Relaxed structures from a DFT study of the reaction O-SiH3* + O3 → O-SiH2(OOOH)* (oxidant's insertion; following O-H* + SiH3(NiPr2) → O-SiH3* + HNiPr2; the grafted Si is bonded to one O of the surface) on α-cristobalite SiO2(101) with 4.9 single silanols per nm²

They can include metastable forms and reference structures, such as a clean host or a free molecule. Learned potentials proposed many of the starting structures, and made any amorphous part.

A slab (H18O67Si33), relaxed in r2SCAN+rVV10 with the first 40 atoms held:
118
Lattice="12.8567 0 0 -2.0524 12.6918 0 0 0 25" pbc="T T F"
H 7.08 2.814 6
H 3.353 5.987 6
H -0.375 9.16 6
H 8.755 12.333 6
H 1.73 0.184 6.474
H 10.859 3.357 6.474
H 7.132 6.53 6.474
H 3.405 9.703 6.474
O 5.86 1.102 7.332
O 2.133 4.275 7.332
O 11.262 7.448 7.332
O 7.535 10.621 7.332
Si 6.589 2.542 7.355
Si 2.862 5.715 7.355
Si -0.866 8.888 7.355
Si 8.264 12.061 7.355
Si 2.254 0.295 7.843
O 9.267 0.518 7.774
Si 11.383 3.467 7.843
O 5.539 3.691 7.774
Si 7.656 6.64 7.843
O 1.812 6.864 7.774
Si 3.929 9.813 7.843
O 10.941 10.037 7.774
O 0 2.816 7.898
O 9.129 5.989 7.898
O 5.402 9.162 7.898
O 1.675 12.335 7.898
Si 5.232 0.017 8.345
O 2.383 1.84 8.29
Si 1.505 3.19 8.345
O 11.512 5.013 8.29
Si 10.634 6.363 8.345
O 7.785 8.186 8.29
Si 6.907 9.536 8.345
O 4.058 11.358 8.29
O 7.806 2.577 8.414
O 4.078 5.75 8.414
O 0.351 8.923 8.414
O 9.481 12.096 8.414
Si 1.645 8.064 8.85
Si 10.778 11.238 8.846
Si 9.108 1.721 8.851
O 10.408 2.677 8.863
Si 5.378 4.894 8.854
O 6.681 5.848 8.863
O 2.953 9.015 8.866
O -0.773 12.19 8.865
O 5.252 0.621 9.846
O 1.543 3.832 9.822
O 10.661 7.014 9.818
O 6.945 10.141 9.84
O 1.4 7.493 10.339
O 10.552 10.663 10.335
O 8.938 1.15 10.353
O 5.192 4.336 10.359
O 0.132 2.117 11.214
O 9.23 5.33 11.221
Si 4.62 0.36 11.308
Si 0.887 3.549 11.262
Si 10.007 6.75 11.264
O 5.459 8.525 11.297
Si 6.295 9.913 11.295
O 1.784 11.634 11.288
O -0.155 4.728 11.614
O 8.982 7.943 11.623
O 5.311 11.154 11.608
O 3.611 1.569 11.67
Si 9.442 1.367 11.877
Si 5.685 4.534 11.891
Si 1.926 7.637 11.861
Si 11.081 10.84 11.852
O 3.399 7 11.979
O -0.315 10.17 11.998
O 10.911 0.741 12.113
O 7.16 3.918 12.103
O 9.553 2.931 12.257
O 5.784 6.091 12.31
O 2.059 9.19 12.306
O -1.617 12.398 12.254
O 5.779 0.358 12.439
Si 12.464 1.088 12.358
O 2.047 3.563 12.388
Si 8.703 4.3 12.361
O 11.18 6.751 12.376
Si 4.904 7.443 12.374
O 7.45 9.898 12.43
Si 1.206 10.562 12.357
Si -0.38 5.864 12.75
O 8.396 0.597 12.838
Si 3.379 2.735 12.773
O 4.653 3.723 12.838
O 0.909 6.838 12.834
Si 8.797 9.063 12.782
O 10.041 10.092 12.831
Si 5.098 12.259 12.774
O -0.17 1.78 13.819
O 8.88 4.994 13.824
O 1.32 11.223 13.819
O 5.03 8.027 13.881
H 4.747 8.929 14.065
H 0.728 1.732 14.173
O 3.024 2.099 14.23
H 9.783 5.045 14.165
O -0.744 5.154 14.169
O 8.678 8.376 14.243
O 4.897 11.528 14.209
H -0.409 4.263 14.315
H 8.371 7.464 14.28
H 3.67 1.527 14.654
H 5.701 11.361 14.721
Si 1.723 11.168 15.4
O 7.494 11.059 15.498
H 2.69 10.081 15.67
H 2.32 12.48 15.761
O 6.362 9.376 16.23
O 7.452 9.996 16.193
H 0.497 10.965 16.205

A slab (H18O67Si33), relaxed in r2SCAN+rVV10 with the first 40 atoms held:
118
Lattice="12.8567 0 0 -2.0524 12.6918 0 0 0 25" pbc="T T F"
H 7.08 2.814 6
H 3.353 5.987 6
H -0.375 9.16 6
H 8.755 12.333 6
H 1.73 0.184 6.474
H 10.859 3.357 6.474
H 7.132 6.53 6.474
H 3.405 9.703 6.474
O 5.86 1.102 7.332
O 2.133 4.275 7.332
O 11.262 7.448 7.332
O 7.535 10.621 7.332
Si 6.589 2.542 7.355
Si 2.862 5.715 7.355
Si -0.866 8.888 7.355
Si 8.264 12.061 7.355
Si 2.254 0.295 7.843
O 9.267 0.518 7.774
Si 11.383 3.467 7.843
O 5.539 3.691 7.774
Si 7.656 6.64 7.843
O 1.812 6.864 7.774
Si 3.929 9.813 7.843
O 10.941 10.037 7.774
O 0 2.816 7.898
O 9.129 5.989 7.898
O 5.402 9.162 7.898
O 1.675 12.335 7.898
Si 5.232 0.017 8.345
O 2.383 1.84 8.29
Si 1.505 3.19 8.345
O 11.512 5.013 8.29
Si 10.634 6.363 8.345
O 7.785 8.186 8.29
Si 6.907 9.536 8.345
O 4.058 11.358 8.29
O 7.806 2.577 8.414
O 4.078 5.75 8.414
O 0.351 8.923 8.414
O 9.481 12.096 8.414
Si 10.775 11.237 8.849
Si 9.107 1.719 8.852
O 10.408 2.677 8.863
Si 5.379 4.894 8.852
O 6.681 5.848 8.863
Si 1.65 8.065 8.854
O 2.952 9.021 8.864
O -0.774 12.187 8.866
O 5.231 0.636 9.84
O 1.532 3.827 9.824
O 10.667 7.003 9.823
O 6.94 10.181 9.82
O 10.529 10.661 10.337
O 8.928 1.147 10.351
O 5.201 4.329 10.357
O 1.462 7.493 10.354
O 0.119 2.118 11.233
O 9.231 5.314 11.227
O 5.486 8.506 11.215
Si 4.606 0.398 11.311
Si 0.875 3.55 11.266
Si 10.003 6.737 11.262
Si 6.274 9.921 11.26
O 1.749 11.683 11.301
O -0.161 4.742 11.611
O 8.973 7.929 11.606
O 5.254 11.117 11.609
O 3.612 1.617 11.685
Si 9.419 1.344 11.883
Si 5.69 4.548 11.886
Si 1.939 7.682 11.891
Si 11.051 10.826 11.858
O -0.337 10.175 11.991
O 10.892 0.732 12.114
O 7.156 3.925 12.136
O 3.42 7.086 12.12
O 9.533 2.907 12.273
O 5.812 6.112 12.268
O 2.037 9.241 12.304
O -1.655 12.381 12.271
O 5.79 0.393 12.41
Si 12.442 1.082 12.37
O 2.032 3.58 12.391
Si 8.707 4.287 12.374
O 11.166 6.754 12.388
Si 4.962 7.481 12.362
O 7.436 9.926 12.385
Si 1.173 10.604 12.363
Si -0.378 5.879 12.746
Si 8.746 9.054 12.75
O 8.375 0.558 12.828
Si 3.377 2.775 12.796
O 4.637 3.787 12.849
O 0.902 6.865 12.829
O 10.027 10.04 12.834
Si 5.066 12.235 12.771
O -0.193 1.767 13.833
O 8.93 4.984 13.833
O 5.163 8.192 13.818
O 1.257 11.258 13.827
H 0.697 1.701 14.203
H 9.838 4.949 14.168
O -0.735 5.172 14.17
H 6.065 8.177 14.166
O 8.394 8.332 14.167
H 4.91 10.564 14.247
O 4.868 11.527 14.215
O 3.04 2.158 14.257
H -0.35 4.306 14.341
H 8.73 7.439 14.301
O 6.34 2.055 14.73
H 3.756 2.003 14.885
Si 1.689 11.267 15.4
H 2.555 10.105 15.708
H 2.413 12.527 15.697
O 6.249 2.133 15.984
H 0.461 11.218 16.227
O 5.073 2.137 16.473

A slab (H18O67Si33), relaxed in r2SCAN+rVV10 with the first 40 atoms held:
118
Lattice="12.8567 0 0 -2.0524 12.6918 0 0 0 25" pbc="T T F"
H 7.08 2.814 6
H 3.353 5.987 6
H -0.375 9.16 6
H 8.755 12.333 6
H 1.73 0.184 6.474
H 10.859 3.357 6.474
H 7.132 6.53 6.474
H 3.405 9.703 6.474
O 5.86 1.102 7.332
O 2.133 4.275 7.332
O 11.262 7.448 7.332
O 7.535 10.621 7.332
Si 6.589 2.542 7.355
Si 2.862 5.715 7.355
Si -0.866 8.888 7.355
Si 8.264 12.061 7.355
Si 2.254 0.295 7.843
O 9.267 0.518 7.774
Si 11.383 3.467 7.843
O 5.539 3.691 7.774
Si 7.656 6.64 7.843
O 1.812 6.864 7.774
Si 3.929 9.813 7.843
O 10.941 10.037 7.774
O 0 2.816 7.898
O 9.129 5.989 7.898
O 5.402 9.162 7.898
O 1.675 12.335 7.898
Si 5.232 0.017 8.345
O 2.383 1.84 8.29
Si 1.505 3.19 8.345
O 11.512 5.013 8.29
Si 10.634 6.363 8.345
O 7.785 8.186 8.29
Si 6.907 9.536 8.345
O 4.058 11.358 8.29
O 7.806 2.577 8.414
O 4.078 5.75 8.414
O 0.351 8.923 8.414
O 9.481 12.096 8.414
Si 1.647 8.065 8.848
Si 10.779 11.241 8.843
Si 9.107 1.719 8.851
O 10.407 2.677 8.862
Si 5.376 4.891 8.85
O 6.679 5.847 8.865
O 2.954 9.016 8.867
O -0.772 12.191 8.865
O 5.263 0.65 9.831
O 1.556 3.844 9.816
O 10.66 6.992 9.831
O 6.919 10.138 9.848
O 8.944 1.127 10.344
O 5.175 4.305 10.341
O 1.417 7.489 10.339
O 10.558 10.67 10.333
O 0.145 2.132 11.195
Si 4.656 0.379 11.298
Si 0.906 3.558 11.257
O 9.243 5.35 11.305
Si 10.042 6.754 11.3
Si 6.337 9.927 11.338
O 1.873 11.626 11.277
O 5.557 8.51 11.397
O -0.13 4.738 11.62
O 3.602 1.548 11.667
O 9.051 7.974 11.659
O 5.328 11.134 11.697
Si -1.719 10.865 11.828
Si 9.47 1.351 11.861
Si 5.706 4.478 11.861
Si 1.96 7.637 11.854
O -0.257 10.192 11.934
O 7.176 3.842 12.026
O 3.433 6.989 11.968
O 10.942 0.721 12.081
O 9.592 2.918 12.214
O -1.559 12.424 12.224
Si 12.488 1.093 12.333
O 5.809 6.034 12.276
O 2.096 9.186 12.3
Si 1.259 10.566 12.333
O 5.83 0.436 12.405
O 2.068 3.563 12.382
Si 8.698 4.256 12.374
O 11.229 6.753 12.398
Si 4.944 7.391 12.381
O 7.536 9.964 12.425
O 8.44 0.592 12.844
Si 3.389 2.717 12.767
O 4.677 3.688 12.832
Si -0.331 5.863 12.769
O 0.958 6.841 12.842
Si 8.867 9.111 12.79
O 10.126 10.127 12.84
Si 5.107 12.297 12.808
O -0.163 1.783 13.799
O 1.333 11.236 13.792
O 8.752 4.827 13.884
O 5.003 8.011 13.891
H 0.735 1.747 14.154
O 3.028 2.093 14.229
O -0.626 5.154 14.2
H 9.576 5.198 14.215
O 8.725 8.358 14.215
H -0.449 4.209 14.265
O 4.794 11.698 14.278
H 4.477 7.55 14.549
H 3.669 1.513 14.651
H 5.437 11.119 14.701
H 8.526 8.905 14.978
Si 1.629 11.242 15.394
O 6.847 9.971 15.708
H 2.245 12.546 15.75
H 2.527 10.135 15.781
H 0.342 11.118 16.12
O 6.252 9.076 16.394
O 5.012 9.194 16.528

A slab (H18O67Si33), relaxed in r2SCAN+rVV10 with the first 40 atoms held:
118
Lattice="12.8567 0 0 -2.0524 12.6918 0 0 0 25" pbc="T T F"
H 7.08 2.814 6
H 3.353 5.987 6
H -0.375 9.16 6
H 8.755 12.333 6
H 1.73 0.184 6.474
H 10.859 3.357 6.474
H 7.132 6.53 6.474
H 3.405 9.703 6.474
O 5.86 1.102 7.332
O 2.133 4.275 7.332
O 11.262 7.448 7.332
O 7.535 10.621 7.332
Si 6.589 2.542 7.355
Si 2.862 5.715 7.355
Si -0.866 8.888 7.355
Si 8.264 12.061 7.355
Si 2.254 0.294 7.843
O 9.266 0.518 7.774
Si 11.383 3.467 7.843
O 5.539 3.691 7.774
Si 7.656 6.64 7.843
O 1.812 6.864 7.774
Si 3.929 9.813 7.843
O 10.942 10.037 7.774
O 0 2.816 7.898
O 9.129 5.989 7.898
O 5.402 9.162 7.898
O 1.675 12.335 7.898
Si 5.232 0.017 8.345
O 2.383 1.84 8.29
Si 1.505 3.19 8.345
O 11.512 5.013 8.29
Si 10.634 6.363 8.345
O 7.785 8.186 8.29
Si 6.907 9.536 8.345
O 4.058 11.358 8.29
O 7.806 2.577 8.414
O 4.078 5.75 8.414
O 0.351 8.923 8.414
O 9.48 12.096 8.414
Si 5.381 4.895 8.849
Si 10.775 11.237 8.85
Si 9.106 1.718 8.853
O 10.407 2.676 8.864
O 6.681 5.85 8.863
Si 1.65 8.065 8.854
O 2.953 9.02 8.864
O -0.775 12.189 8.866
O 5.234 0.635 9.839
O 1.531 3.819 9.83
O 10.664 7.008 9.821
O 6.936 10.185 9.819
O 10.535 10.66 10.338
O 8.922 1.145 10.351
O 5.211 4.327 10.353
O 1.461 7.492 10.353
O 0.094 2.134 11.248
O 9.217 5.334 11.229
O 5.464 8.534 11.222
Si 4.595 0.408 11.304
Si 0.868 3.557 11.274
Si 9.996 6.754 11.261
Si 6.263 9.945 11.26
O 1.729 11.698 11.299
O -0.156 4.761 11.61
O 8.97 7.949 11.601
O 5.259 11.156 11.601
O 3.605 1.637 11.654
Si 9.406 1.351 11.883
Si 5.692 4.562 11.88
Si 1.936 7.692 11.89
Si 11.048 10.833 11.862
O -0.343 10.184 12.011
O 10.875 0.73 12.121
O 3.415 7.092 12.124
O 7.154 3.939 12.162
O 5.808 6.128 12.249
O 9.533 2.919 12.253
O 2.038 9.253 12.289
O -1.663 12.392 12.264
O 5.767 0.408 12.414
Si 12.424 1.086 12.376
O 2.02 3.578 12.408
Si 8.711 4.299 12.375
O 11.159 6.766 12.386
Si 4.956 7.495 12.363
O 7.425 9.941 12.384
Si 1.172 10.614 12.368
Si -0.382 5.897 12.745
Si 8.736 9.07 12.748
O 8.349 0.596 12.839
Si 3.375 2.778 12.783
O 4.638 3.791 12.834
O 0.895 6.885 12.832
O 10.016 10.055 12.837
Si 5.05 12.256 12.78
O -0.216 1.758 13.845
O 8.948 4.979 13.839
O 5.162 8.192 13.823
O 1.28 11.263 13.832
H 0.663 1.66 14.233
O 3.09 2.143 14.248
H 9.859 4.947 14.166
O -0.746 5.191 14.168
H 6.063 8.171 14.173
O 8.377 8.347 14.162
H 4.905 10.556 14.222
O 4.852 11.519 14.207
H 8.743 7.47 14.322
H -0.327 4.347 14.366
H 3.862 1.88 14.763
O 6.053 1.772 14.898
O 6.656 2.881 15.066
O 5.958 3.866 15.422
Si 1.686 11.131 15.413
H 2.627 10.005 15.613
H 2.302 12.403 15.85
H 0.451 10.893 16.198

A slab (H18O67Si33), relaxed in r2SCAN+rVV10 with the first 40 atoms held:
118
Lattice="12.8567 0 0 -2.0524 12.6918 0 0 0 25" pbc="T T F"
H 7.08 2.814 6
H 3.353 5.987 6
H -0.375 9.16 6
H 8.755 12.333 6
H 1.73 0.184 6.474
H 10.859 3.357 6.474
H 7.132 6.53 6.474
H 3.405 9.703 6.474
O 5.86 1.102 7.332
O 2.133 4.275 7.332
O 11.262 7.448 7.332
O 7.535 10.621 7.332
Si 6.589 2.542 7.355
Si 2.862 5.715 7.355
Si -0.866 8.888 7.355
Si 8.264 12.061 7.355
Si 2.254 0.295 7.843
O 9.267 0.518 7.774
Si 11.383 3.467 7.843
O 5.539 3.691 7.774
Si 7.656 6.64 7.843
O 1.812 6.864 7.774
Si 3.929 9.813 7.843
O 10.941 10.037 7.774
O 0 2.816 7.898
O 9.129 5.989 7.898
O 5.402 9.162 7.898
O 1.675 12.335 7.898
Si 5.232 0.017 8.345
O 2.383 1.84 8.29
Si 1.505 3.19 8.345
O 11.512 5.013 8.29
Si 10.634 6.363 8.345
O 7.785 8.186 8.29
Si 6.907 9.536 8.345
O 4.058 11.358 8.29
O 7.806 2.577 8.414
O 4.078 5.75 8.414
O 0.351 8.923 8.414
O 9.481 12.096 8.414
Si 10.776 11.238 8.848
Si 9.108 1.72 8.854
O 10.408 2.677 8.863
Si 5.378 4.893 8.855
O 6.681 5.848 8.862
Si 1.65 8.064 8.851
O 2.951 9.022 8.865
O -0.772 12.187 8.867
O 5.225 0.629 9.84
O 1.53 3.836 9.819
O 10.672 7.012 9.818
O 6.927 10.184 9.822
O 1.459 7.477 10.345
O 10.534 10.661 10.336
O 8.944 1.152 10.359
O 5.198 4.332 10.36
O 0.153 2.126 11.249
O 9.236 5.32 11.211
O 5.474 8.514 11.222
Si 4.608 0.432 11.318
Si 0.885 3.572 11.268
Si 10.005 6.745 11.256
Si 6.27 9.924 11.267
O 1.769 11.708 11.378
O -0.167 4.751 11.607
O 8.971 7.936 11.594
O 5.254 11.126 11.632
O 3.609 1.649 11.664
Si 9.444 1.36 11.889
Si 5.692 4.547 11.89
Si 1.941 7.67 11.879
Si 11.052 10.827 11.857
O -0.336 10.173 11.997
O 10.919 0.757 12.129
O 7.164 3.931 12.119
O 3.42 7.072 12.108
O 9.541 2.923 12.279
O 5.815 6.115 12.267
O 2.049 9.235 12.265
O -1.641 12.38 12.27
O 5.817 0.471 12.393
Si 12.474 1.093 12.387
O 2.051 3.639 12.38
Si 8.71 4.302 12.366
O 11.164 6.765 12.384
Si 4.957 7.478 12.363
O 7.435 9.928 12.387
Si 1.178 10.585 12.377
Si -0.382 5.887 12.745
Si 8.746 9.051 12.748
O 8.405 0.562 12.835
Si 3.369 2.794 12.794
O 0.898 6.873 12.826
O 10.025 10.042 12.832
Si 5.07 12.279 12.751
O 4.651 3.778 12.855
O -0.144 1.763 13.85
O 8.929 5.02 13.814
O 5.144 8.192 13.818
O 1.267 11.148 13.89
H 0.763 1.747 14.191
O 2.979 2.156 14.225
H 9.823 4.958 14.178
O -0.742 5.188 14.17
H 6.035 8.155 14.192
O 8.405 8.321 14.161
O 4.772 11.612 14.211
H 8.71 7.413 14.274
H 4.837 10.653 14.291
H -0.332 4.34 14.372
H 3.612 1.625 14.735
H 3.411 12.585 15.063
H -0.965 11.172 15.153
Si 0.501 11.105 15.329
O 4.994 0.574 15.596
H 0.966 9.934 16.093
O 0.828 12.512 16.161
O 2.243 12.478 16.543

A slab (H18O67Si33), relaxed in r2SCAN+rVV10 with the first 40 atoms held:
118
Lattice="12.8567 0 0 -2.0524 12.6918 0 0 0 25" pbc="T T F"
H 7.08 2.814 6
H 3.353 5.987 6
H -0.375 9.16 6
H 8.755 12.333 6
H 1.73 0.184 6.474
H 10.859 3.357 6.474
H 7.132 6.53 6.474
H 3.405 9.703 6.474
O 5.86 1.102 7.332
O 2.133 4.275 7.332
O 11.262 7.448 7.332
O 7.535 10.621 7.332
Si 6.589 2.542 7.355
Si 2.862 5.715 7.355
Si -0.866 8.888 7.355
Si 8.264 12.061 7.355
Si 2.254 0.295 7.843
O 9.267 0.518 7.774
Si 11.383 3.467 7.843
O 5.539 3.691 7.774
Si 7.656 6.64 7.843
O 1.812 6.864 7.774
Si 3.929 9.813 7.843
O 10.941 10.037 7.774
O 0 2.816 7.898
O 9.129 5.989 7.898
O 5.402 9.162 7.898
O 1.675 12.335 7.898
Si 5.232 0.017 8.345
O 2.383 1.84 8.29
Si 1.505 3.19 8.345
O 11.512 5.013 8.29
Si 10.634 6.363 8.345
O 7.785 8.186 8.29
Si 6.907 9.536 8.345
O 4.058 11.358 8.29
O 7.806 2.577 8.414
O 4.078 5.75 8.414
O 0.351 8.923 8.414
O 9.481 12.096 8.414
Si 10.773 11.237 8.848
Si 9.109 1.721 8.852
O 10.408 2.678 8.863
Si 5.378 4.893 8.856
O 6.681 5.848 8.863
Si 1.65 8.065 8.853
O 2.952 9.022 8.864
O -0.773 12.185 8.867
O 1.529 3.841 9.816
O 10.672 7.012 9.819
O 6.947 10.18 9.82
O 5.227 0.611 9.853
O 10.509 10.658 10.33
O 8.946 1.151 10.355
O 5.195 4.335 10.362
O 1.461 7.491 10.352
O 0.165 2.114 11.239
O 9.235 5.319 11.209
O 5.488 8.501 11.208
Si 4.613 0.396 11.333
Si 0.889 3.563 11.265
Si 10.008 6.741 11.257
Si 6.283 9.912 11.257
O 1.745 11.687 11.366
O -0.169 4.734 11.615
O 8.974 7.93 11.601
O 5.266 11.116 11.602
O 3.631 1.62 11.702
Si 11.042 10.817 11.847
Si 9.449 1.364 11.882
Si 5.691 4.542 11.894
Si 1.939 7.671 11.889
O -0.351 10.146 11.947
O 10.922 0.757 12.125
O 7.165 3.927 12.114
O 3.424 7.085 12.112
O 9.547 2.925 12.273
O 5.812 6.109 12.279
O 2.033 9.231 12.309
O -1.642 12.368 12.26
O 5.806 0.38 12.429
Si 12.48 1.084 12.377
O 2.064 3.633 12.367
Si 8.71 4.301 12.362
O 11.169 6.756 12.383
Si 4.965 7.478 12.359
O 7.436 9.92 12.388
Si 1.142 10.574 12.371
Si -0.381 5.875 12.747
Si 5.102 12.245 12.749
O 8.4 0.574 12.824
Si 3.372 2.785 12.807
O 0.905 6.854 12.827
Si 8.748 9.046 12.753
O 10.023 10.038 12.835
O 4.654 3.771 12.861
O -0.133 1.758 13.838
O 8.927 5.016 13.813
O 5.163 8.212 13.806
O 1.138 11.156 13.876
H 0.783 1.766 14.156
O 2.953 2.183 14.245
H 9.82 4.947 14.179
O -0.743 5.183 14.176
H 6.052 8.15 14.182
O 8.397 8.32 14.166
H 4.972 10.54 14.207
O 4.976 11.506 14.203
H 8.722 7.421 14.295
H -0.327 4.341 14.385
H 3.541 1.581 14.741
Si 1.736 11.258 15.377
O 4.286 0.169 15.471
H 2.885 10.36 15.59
H 4.743 12.583 15.666
O 6.442 0.679 16.137
H 0.654 11.008 16.348
O 5.228 0.231 16.631

A slab (H18O67Si33), relaxed in r2SCAN+rVV10 with the first 40 atoms held:
118
Lattice="12.8567 0 0 -2.0524 12.6918 0 0 0 25" pbc="T T F"
H 7.08 2.814 6
H 3.353 5.987 6
H -0.375 9.16 6
H 8.755 12.333 6
H 1.73 0.184 6.474
H 10.859 3.357 6.474
H 7.132 6.53 6.474
H 3.405 9.703 6.474
O 5.86 1.102 7.332
O 2.133 4.275 7.332
O 11.262 7.448 7.332
O 7.535 10.621 7.332
Si 6.589 2.542 7.355
Si 2.862 5.715 7.355
Si -0.866 8.888 7.355
Si 8.264 12.061 7.355
Si 2.254 0.295 7.843
O 9.267 0.518 7.774
Si 11.383 3.467 7.843
O 5.539 3.691 7.774
Si 7.656 6.64 7.843
O 1.812 6.864 7.774
Si 3.929 9.813 7.843
O 10.941 10.037 7.774
O 0 2.816 7.898
O 9.129 5.989 7.898
O 5.402 9.162 7.898
O 1.675 12.335 7.898
Si 5.232 0.017 8.345
O 2.383 1.84 8.29
Si 1.505 3.19 8.345
O 11.512 5.013 8.29
Si 10.634 6.363 8.345
O 7.785 8.186 8.29
Si 6.907 9.536 8.345
O 4.058 11.358 8.29
O 7.806 2.577 8.414
O 4.078 5.75 8.414
O 0.351 8.923 8.414
O 9.481 12.096 8.414
Si 10.773 11.237 8.846
Si 9.109 1.721 8.85
O 10.409 2.678 8.863
Si 5.378 4.893 8.855
O 6.681 5.848 8.863
Si 1.65 8.065 8.854
O 2.952 9.021 8.865
O -0.772 12.184 8.868
O 5.241 0.623 9.843
O 1.539 3.825 9.825
O 10.678 7.011 9.818
O 6.923 10.18 9.825
O 10.498 10.66 10.328
O 8.946 1.149 10.353
O 5.198 4.326 10.357
O 1.459 7.495 10.355
O 0.171 2.091 11.239
O 9.244 5.306 11.197
O 5.503 8.488 11.232
Si 4.62 0.389 11.314
Si 0.9 3.539 11.274
Si 10.016 6.728 11.255
Si 6.289 9.903 11.277
O 1.787 11.661 11.331
O -0.156 4.711 11.623
O 8.98 7.913 11.603
O 3.615 1.598 11.672
O 5.266 11.093 11.666
Si 11.05 10.802 11.838
Si 9.456 1.358 11.877
Si 5.696 4.525 11.888
Si 1.94 7.665 11.893
O -0.337 10.141 11.907
O 10.926 0.741 12.113
O 7.174 3.914 12.106
O 3.424 7.075 12.104
O 9.561 2.919 12.271
O 5.808 6.088 12.282
O 2.028 9.222 12.327
Si 1.152 10.576 12.348
O -1.638 12.348 12.275
O 5.815 0.413 12.409
Si 12.482 1.064 12.377
O 2.062 3.588 12.394
Si 8.718 4.292 12.354
O 11.177 6.736 12.379
Si 4.964 7.46 12.372
O 7.463 9.915 12.386
O 8.409 0.574 12.824
Si 3.385 2.747 12.798
O 4.665 3.736 12.846
Si -0.374 5.856 12.751
O 0.909 6.838 12.828
Si 8.763 9.03 12.756
O 10.05 10.011 12.836
Si 5.098 12.265 12.765
O -0.143 1.74 13.84
O 8.931 5.013 13.802
O 5.14 8.171 13.827
O 1.15 11.23 13.82
H 0.759 1.705 14.189
O 3.029 2.106 14.239
H 9.826 4.952 14.167
O -0.74 5.163 14.177
H 6.031 8.159 14.201
O 8.418 8.305 14.17
H 8.711 7.393 14.281
O 4.901 11.644 14.265
H -0.346 4.306 14.371
H 4.768 10.693 14.353
H 3.681 1.546 14.693
H 3.691 12.616 15.138
Si 0.774 11.085 15.397
O 4.945 0.399 15.476
H 0.175 9.759 15.65
H -0.063 12.231 15.792
O 2.159 11.055 16.331
O 2.604 12.4 16.678

A slab (H18O67Si33), relaxed in r2SCAN+rVV10 with the first 40 atoms held:
118
Lattice="12.8567 0 0 -2.0524 12.6918 0 0 0 25" pbc="T T F"
H 7.08 2.814 6
H 3.353 5.987 6
H -0.375 9.16 6
H 8.755 12.333 6
H 1.73 0.184 6.474
H 10.859 3.357 6.474
H 7.132 6.53 6.474
H 3.405 9.703 6.474
O 5.86 1.102 7.332
O 2.133 4.275 7.332
O 11.262 7.448 7.332
O 7.535 10.621 7.332
Si 6.589 2.542 7.355
Si 2.862 5.715 7.355
Si -0.866 8.888 7.355
Si 8.264 12.061 7.355
Si 2.254 0.294 7.843
O 9.266 0.518 7.774
Si 11.383 3.467 7.843
O 5.539 3.691 7.774
Si 7.656 6.64 7.843
O 1.812 6.864 7.774
Si 3.929 9.813 7.843
O 10.942 10.037 7.774
O 0 2.816 7.898
O 9.129 5.989 7.898
O 5.402 9.162 7.898
O 1.675 12.335 7.898
Si 5.232 0.017 8.345
O 2.383 1.84 8.29
Si 1.505 3.19 8.345
O 11.512 5.013 8.29
Si 10.634 6.363 8.345
O 7.785 8.186 8.29
Si 6.907 9.536 8.345
O 4.058 11.358 8.29
O 7.806 2.577 8.414
O 4.078 5.75 8.414
O 0.351 8.923 8.414
O 9.48 12.096 8.414
Si 10.776 11.238 8.847
Si 9.109 1.719 8.854
O 10.408 2.677 8.864
Si 5.379 4.893 8.855
O 6.68 5.849 8.863
Si 1.65 8.064 8.851
O 2.951 9.023 8.865
O -0.773 12.187 8.867
O 5.227 0.633 9.838
O 1.526 3.835 9.821
O 10.67 7.013 9.819
O 6.926 10.188 9.821
O 1.463 7.477 10.344
O 10.535 10.656 10.333
O 8.945 1.146 10.357
O 5.2 4.331 10.359
O 9.239 5.323 11.218
O 5.484 8.514 11.225
Si 4.609 0.438 11.315
O 0.151 2.134 11.264
Si 0.886 3.577 11.275
Si 10.006 6.747 11.258
Si 6.274 9.927 11.268
O 1.769 11.714 11.373
O -0.159 4.761 11.618
O 8.972 7.939 11.599
O 5.254 11.124 11.637
O 3.611 1.654 11.661
Si 9.449 1.355 11.885
Si 5.698 4.545 11.889
Si 1.951 7.675 11.875
Si 11.059 10.824 11.852
O -0.328 10.169 11.988
O 10.922 0.748 12.127
O 7.169 3.926 12.117
O 3.428 7.074 12.107
O 9.548 2.919 12.269
O 5.823 6.112 12.264
O 2.063 9.241 12.255
O -1.632 12.378 12.258
O 5.818 0.476 12.391
Si 12.477 1.087 12.391
O 2.056 3.644 12.385
Si 8.715 4.296 12.366
O 11.167 6.773 12.384
Si 4.966 7.475 12.364
O 7.443 9.938 12.384
Si 1.184 10.587 12.369
Si -0.376 5.903 12.749
Si 8.751 9.059 12.748
O 8.407 0.561 12.834
Si 3.373 2.797 12.795
O 0.907 6.887 12.827
O 10.034 10.043 12.831
Si 5.07 12.283 12.751
O 4.657 3.779 12.856
O 8.934 5.001 13.82
O 5.154 8.184 13.821
O -0.147 1.733 13.863
O 1.273 11.148 13.883
H 0.76 1.722 14.203
O 2.99 2.155 14.225
H 9.827 4.934 14.186
O -0.739 5.223 14.182
H 6.045 8.147 14.193
O 8.4 8.34 14.165
O 4.764 11.624 14.214
H 8.737 7.448 14.306
H 4.846 10.668 14.306
H -0.262 4.43 14.446
H 3.629 1.62 14.727
H 3.412 12.598 15.05
H -0.922 11.067 15.205
Si 0.55 11.065 15.341
O 4.984 0.587 15.575
H 1.089 9.911 16.083
O 0.84 12.479 16.174
O 2.259 12.491 16.542
